Relaxed crystal structures

KSb(AsO4)2 (C2/m), relaxed in r2SCAN:
{"group": "C2/m", "cell": {"a": 8.28, "b": 5.431, "c": 8.125, "beta": 94.73}, "sites": [["K", "2a", 0, 0, 0], ["Sb", "2c", 0, 0, 0.5], ["As", "4i", 0.3709, 0, 0.7036], ["O", "4i", 0.2376, 0, 0.5306], ["O", "4i", 0.3074, 0, 0.8869], ["O", "8j", 0.006, 0.2489, 0.3222]]}

SbAsO3 (P21/c), relaxed in r2SCAN:
{"group": "P2_1/n", "cell": {"a": 5.5, "b": 13.296, "c": 4.624, "beta": 95.23}, "sites": [["As", "4e", 0.2512, 0.0973, 0.0338], ["Sb", "4e", 0.3286, 0.3534, 0.0028], ["O", "4e", 0.4264, 0.2103, 0.0659], ["O", "4e", 0.6617, 0.4026, 0.1531], ["O", "4e", 0.9557, 0.142, 0.1103]]}

Sb2O3 (P21/c), relaxed in r2SCAN:
{"group": "P2_1/n", "cell": {"a": 5.812, "b": 15.194, "c": 4.179, "beta": 89.96}, "sites": [["Sb", "4e", 0.1979, 0.1033, 0.1762], ["Sb", "4e", 0.2682, 0.3388, 0.1754], ["O", "4e", 0.3653, 0.2151, 0.1759], ["O", "4e", 0.596, 0.3839, 0.1758], ["O", "4e", 0.8765, 0.1492, 0.1759]]}

As2O3 (Pnma), no spin, relaxed in r2SCAN:
{"group": "Pbnm", "cell": {"a": 5.531, "b": 14.005, "c": 4.054}, "sites": [["As", "4c", 0.1784, 0.1081, 0.25], ["As", "4c", 0.2835, 0.3382, 0.25], ["O", "4c", 0.3581, 0.2135, 0.25], ["O", "4c", 0.5917, 0.3807, 0.25], ["O", "4c", 0.8734, 0.1512, 0.25]]}

SbAsO4 (P21/c), relaxed in r2SCAN:
{"group": "P2_1/n", "cell": {"a": 6.979, "b": 6.957, "c": 7.12, "beta": 100.4}, "sites": [["Sb", "4e", 0.2402, 0.1533, 0.0236], ["As", "4e", 0.3103, 0.1469, 0.6321], ["O", "4e", 0.2828, 0.9628, 0.4781], ["O", "4e", 0.3876, 0.3413, 0.5245], ["O", "4e", 0.4602, 0.1161, 0.8496], ["O", "4e", 0.1076, 0.1847, 0.7332]]}

Sb3AsO6 (P-1), relaxed in r2SCAN:
{"group": "P-1", "cell": {"a": 5.62, "b": 13.933, "c": 4.559, "alpha": 91.7, "beta": 94.06, "gamma": 90}, "sites": [["As", "2i", 0.2489, 0.0935, 0.0345], ["Sb", "2i", 0.32, 0.3376, 0.0269], ["Sb", "2i", 0.7536, 0.3972, 0.57], ["Sb", "2i", 0.834, 0.14, 0.521], ["O", "2i", 0.4194, 0.2019, 0.0656], ["O", "2i", 0.6501, 0.3859, 0.1421], ["O", "2i", 0.9583, 0.136, 0.1176], ["O", "2i", 0.9276, 0.2756, 0.5953], ["O", "2i", 0.1596, 0.0915, 0.6509], ["O", "2i", 0.4281, 0.3502, 0.6199]]}

SbAsO3 (Pna21), relaxed in r2SCAN:
{"group": "Pna2_1", "cell": {"a": 5.311, "b": 12.679, "c": 4.963}, "sites": [["Sb", "4a", 0.9277, 0.1287, 0.045], ["As", "4a", 0.9134, 0.3692, 0.424], ["O", "4a", 0.7884, 0.2612, 0.2269], ["O", "4a", 0.6014, 0.0668, 0.1749], ["O", "4a", 0.6189, 0.4372, 0.3548]]}

Sb7AsO12 (R3m), relaxed in r2SCAN:
{"group": "R3m", "cell": {"a": 8.003, "c": 19.421}, "sites": [["As", "3a", 0, 0, 0.897], ["Sb", "9b", 0.8495, 0.1505, 0.0398], ["O", "9b", 0.8851, 0.1149, 0.9401], ["O", "9b", 0.1236, 0.8764, 0.0644], ["Sb", "3a", 0, 0, 0.3633], ["Sb", "9b", 0.1506, 0.8494, 0.2103], ["O", "9b", 0.1229, 0.8771, 0.3108], ["O", "9b", 0.8777, 0.1223, 0.1861]]}
